Relaxed structures: Pbcm CaNb2O4(010) on Pnma SrCO3(001)

1 cell of CaNb2O4(010) on 1 of SrCO3(001), with [100] along [010]; the film is strained by +1.4% and +1.2% in the plane and −0.4% along its normal. The learned potential PET-MAD placed the film on the substrate, for up to three pairs of terminations. DFT then relaxed up to 6 Å on each side of the interface, with the rest of the substrate held and the rest of the film rigid, and the same atoms of each slab alone.

The interface (10 C, 8 Ca, 16 Nb, 62 O and 10 Sr atoms), relaxed in r2SCAN+rVV10:
106
Lattice="5.1074 0 0 0 5.9142 0 0 0 57.6" pbc="T T F"
O 3.828 0.753 6.931
Sr 1.277 1.605 7.171
O 2.707 3.472 7.78
O 4.954 3.467 7.783
C 3.83 0.563 8.188
C 3.829 3.491 8.4
O 2.721 0.512 8.857
O 4.94 0.505 8.854
O 3.829 3.569 9.696
Sr 1.277 4.474 9.738
Sr 3.832 1.447 11.127
O 1.277 2.358 11.165
O 0.158 5.388 11.946
O 2.395 5.388 11.946
C 1.277 2.432 12.448
C 1.277 5.389 12.596
O 0.158 2.431 13.098
O 2.395 2.431 13.098
Sr 3.831 4.395 13.92
O 1.277 5.327 13.885
Sr 1.277 1.519 15.327
O 3.831 0.587 15.362
O 2.712 3.483 16.149
O 4.949 3.483 16.149
C 3.831 0.525 16.651
C 3.831 3.482 16.799
O 2.712 0.526 17.301
O 4.949 0.526 17.301
O 3.831 3.544 18.088
Sr 1.277 4.476 18.124
Sr 3.831 1.438 19.53
O 1.277 2.37 19.566
O 0.158 5.388 20.353
O 2.395 5.388 20.353
C 1.277 2.432 20.855
C 1.277 5.389 21.003
O 0.158 2.431 21.505
O 2.395 2.431 21.505
Sr 3.827 4.397 22.328
O 1.276 5.338 22.286
Sr 1.278 1.54 23.734
O 3.797 0.576 23.789
O 2.664 3.539 24.542
O 4.901 3.47 24.568
C 3.835 0.514 25.065
C 3.774 3.518 25.186
O 4.984 0.493 25.674
O 2.752 0.556 25.764
O 3.763 3.588 26.476
Sr 1.213 4.544 26.906
Ca 4.05 1.554 27.565
O 5.007 0.028 28.982
O 2.42 1.53 29.015
O 5.021 3.02 29.01
O 2.414 4.49 29.048
Nb 3.276 0.045 30.314
Nb 0.741 1.527 30.281
Nb 3.277 3.012 30.317
Nb 0.746 4.484 30.331
O 4.999 0.066 31.631
O 2.411 1.527 31.575
O 5 2.988 31.636
O 2.446 4.487 31.604
Ca 4.058 4.484 33.216
Ca 0.898 1.527 33.309
O 5.07 0.025 34.894
O 2.51 1.527 34.92
O 5.071 3.03 34.895
O 2.551 4.484 34.962
Nb 1.684 0.048 36.221
Nb 4.217 1.527 36.174
Nb 1.684 3.006 36.221
Nb 4.217 4.485 36.267
O 5.07 0.07 37.546
O 2.551 1.527 37.479
O 5.07 2.984 37.547
O 2.511 4.484 37.521
Ca 0.899 4.484 39.132
Ca 4.059 1.527 39.226
O 4.993 0.024 40.81
O 2.447 1.527 40.836
O 4.994 3.031 40.812
O 2.406 4.484 40.878
Nb 3.273 0.048 42.136
Nb 0.74 1.527 42.09
Nb 3.273 3.006 42.137
Nb 0.74 4.485 42.183
O 2.406 1.527 43.395
O 2.446 4.484 43.437
O 4.994 0.071 43.462
O 4.995 2.984 43.463
Ca 4.058 4.484 45.048
Ca 0.898 1.527 45.142
O 5.058 0.04 46.719
O 2.546 1.525 46.736
O 5.06 3.014 46.72
O 2.538 4.482 46.764
Nb 1.69 0.058 48.021
Nb 1.692 2.991 48.023
Nb 4.204 1.525 48.054
Nb 4.219 4.482 48.065
O 5.085 0.054 49.335
O 2.509 1.523 49.262
O 5.088 2.995 49.336
O 2.539 4.481 49.353
Ca 0.826 4.485 50.679

The strained slab of Pbcm CaNb2O4(010) alone (8 Ca, 16 Nb and 32 O atoms), relaxed in r2SCAN+rVV10:
56
Lattice="5.1074 0 0 0 5.9142 0 0 0 36" pbc="T T F"
Ca 4.058 1.531 6.457
O 4.891 0.068 7.849
O 2.377 1.531 7.839
O 4.891 2.995 7.85
O 2.37 4.488 7.922
Nb 0.662 1.531 9.112
Nb 0.675 4.488 9.118
Nb 3.192 0.041 9.154
Nb 3.192 3.021 9.154
O 2.333 1.531 10.399
O 2.354 4.488 10.435
O 4.929 0.064 10.455
O 4.929 2.999 10.455
Ca 3.991 4.489 12.037
Ca 0.831 1.532 12.13
O 5.003 0.03 13.715
O 2.443 1.532 13.741
O 5.004 3.035 13.716
O 2.484 4.489 13.783
Nb 1.617 0.053 15.041
Nb 4.15 1.532 14.995
Nb 1.617 3.011 15.041
Nb 4.15 4.49 15.088
O 2.485 1.532 16.3
O 2.444 4.489 16.342
O 5.003 0.075 16.367
O 5.003 2.989 16.368
Ca 3.992 1.532 18.047
Ca 0.832 4.489 17.953
O 4.927 0.029 19.631
O 4.928 3.036 19.633
O 2.38 1.532 19.657
O 2.339 4.489 19.699
Nb 0.673 1.532 20.911
Nb 3.206 0.053 20.957
Nb 3.207 3.011 20.958
Nb 0.673 4.49 21.004
O 2.339 1.532 22.216
O 4.927 0.076 22.283
O 4.928 2.989 22.284
O 2.38 4.489 22.258
Ca 3.991 4.489 23.869
Ca 0.831 1.532 23.962
O 4.992 0.045 25.54
O 4.993 3.019 25.541
O 2.479 1.53 25.556
O 2.471 4.487 25.585
Nb 1.624 0.063 26.842
Nb 1.625 2.996 26.843
Nb 4.137 1.53 26.875
Nb 4.152 4.487 26.886
O 2.442 1.528 28.083
O 5.018 0.059 28.155
O 5.021 3 28.157
O 2.472 4.487 28.173
Ca 0.759 4.49 29.5

The interface (10 C, 8 Ca, 16 Nb, 62 O and 10 Sr atoms), relaxed in r2SCAN+rVV10:
106
Lattice="5.1074 0 0 0 5.9142 0 0 0 57.6" pbc="T T F"
O 3.828 0.753 6.853
Sr 1.277 1.605 7.094
O 2.707 3.472 7.702
O 4.954 3.467 7.705
C 3.83 0.563 8.111
C 3.829 3.491 8.323
O 2.721 0.512 8.78
O 4.94 0.505 8.776
O 3.829 3.569 9.618
Sr 1.277 4.474 9.661
Sr 3.832 1.447 11.05
O 1.277 2.358 11.088
O 0.158 5.388 11.869
O 2.395 5.388 11.869
C 1.277 2.432 12.37
C 1.277 5.389 12.519
O 0.158 2.431 13.02
O 2.395 2.431 13.02
Sr 3.831 4.395 13.843
O 1.277 5.327 13.808
Sr 1.277 1.519 15.25
O 3.831 0.587 15.285
O 2.712 3.483 16.072
O 4.949 3.483 16.072
C 3.831 0.525 16.574
C 3.831 3.482 16.722
O 2.712 0.526 17.224
O 4.949 0.526 17.224
O 3.831 3.544 18.011
Sr 1.277 4.476 18.046
Sr 3.831 1.438 19.453
O 1.277 2.37 19.488
O 0.158 5.388 20.275
O 2.395 5.388 20.275
C 1.277 2.432 20.777
C 1.277 5.389 20.925
O 0.158 2.431 21.427
O 2.395 2.431 21.427
Sr 3.834 4.393 22.25
O 1.278 5.337 22.207
O 3.87 0.572 23.704
Sr 1.279 1.539 23.657
O 2.764 3.458 24.503
O 5.002 3.54 24.469
C 3.833 0.508 24.977
C 3.893 3.524 25.112
O 2.685 0.476 25.588
O 4.916 0.561 25.68
O 3.903 3.613 26.405
Sr 1.357 4.557 26.895
Ca 3.619 1.575 27.441
O 2.598 0.092 28.935
O 0.043 1.536 29.013
O 2.583 2.98 28.961
O 0.075 4.502 28.963
Nb 3.455 4.494 30.2
Nb 0.896 0.053 30.265
Nb 3.462 1.536 30.335
Nb 0.894 3.023 30.267
O 0.012 4.496 31.51
O 2.61 0.02 31.59
O 0.075 1.537 31.57
O 2.608 3.052 31.593
Ca 1.682 1.535 33.168
Ca 3.63 4.492 33.261
O 2.695 0.08 34.847
O 2.694 2.989 34.846
O 0.175 1.535 34.914
O 0.134 4.492 34.872
Nb 1.841 4.492 36.126
Nb 4.415 0.057 36.173
Nb 1.841 1.535 36.219
Nb 4.416 3.013 36.173
O 0.176 4.492 37.431
O 2.694 0.035 37.499
O 0.135 1.535 37.473
O 2.694 3.035 37.498
Ca 3.63 1.535 39.084
Ca 1.683 4.492 39.178
O 2.619 0.081 40.764
O 0.03 1.534 40.83
O 2.618 2.988 40.762
O 0.071 4.492 40.788
Nb 3.472 4.492 42.042
Nb 0.898 0.057 42.089
Nb 3.471 1.535 42.135
Nb 0.897 3.013 42.089
O 0.03 4.492 43.347
O 2.619 0.034 43.415
O 0.07 1.535 43.39
O 2.618 3.035 43.414
Ca 1.682 1.535 45
Ca 3.63 4.492 45.094
O 2.701 0.099 46.661
O 2.701 2.971 46.661
O 0.105 4.491 46.704
O 0.166 1.534 46.755
Nb 1.829 4.49 47.891
Nb 4.409 0.07 48.02
Nb 4.41 2.996 48.021
Nb 1.837 1.533 48.057
O 0.153 1.531 49.271
O 2.671 3.068 49.262
O 0.18 4.49 49.27
O 2.672 5.913 49.26
Ca 1.843 4.494 50.754

The strained slab of Pbcm CaNb2O4(010) alone (8 Ca, 16 Nb and 32 O atoms), relaxed in r2SCAN+rVV10:
56
Lattice="5.1074 0 0 0 5.9142 0 0 0 38.4" pbc="T T F"
Ca 3.523 1.526 7.577
O 2.698 0.121 9.071
O 0.064 1.527 9.068
O 2.699 2.933 9.07
O 0.116 4.484 9.075
Nb 0.954 0.032 10.314
Nb 0.954 3.021 10.314
Nb 3.532 4.484 10.276
Nb 3.539 1.527 10.443
O 0.16 1.527 11.626
O 0.082 4.484 11.58
O 2.667 0.006 11.669
O 2.667 3.048 11.668
Ca 1.738 1.528 13.237
Ca 3.685 4.485 13.33
O 2.75 0.073 14.915
O 2.749 2.982 14.915
O 0.19 4.485 14.941
O 0.23 1.528 14.982
Nb 4.471 0.05 16.241
Nb 4.471 3.006 16.241
Nb 1.897 4.485 16.195
Nb 1.897 1.528 16.287
O 0.191 1.528 17.542
O 0.231 4.485 17.5
O 2.75 0.028 17.568
O 2.75 3.028 17.567
Ca 3.686 1.528 19.152
Ca 1.738 4.485 19.246
O 2.674 0.074 20.832
O 2.673 2.981 20.831
O 0.085 1.527 20.899
O 0.126 4.485 20.857
Nb 3.527 4.485 22.111
Nb 0.953 0.05 22.157
Nb 3.527 1.528 22.204
Nb 0.952 3.006 22.157
O 0.085 4.485 23.416
O 2.675 0.027 23.483
O 0.126 1.528 23.458
O 2.673 3.028 23.483
Ca 1.738 1.528 25.069
Ca 3.685 4.485 25.162
O 2.756 0.092 26.729
O 2.757 2.964 26.73
O 0.222 1.527 26.823
O 0.161 4.484 26.772
Nb 1.884 4.483 27.96
Nb 4.464 0.063 28.089
Nb 1.892 1.526 28.125
Nb 4.465 2.989 28.089
O 0.208 1.524 29.34
O 2.727 3.061 29.331
O 0.235 4.483 29.339
O 2.728 5.906 29.329
Ca 1.898 4.487 30.823
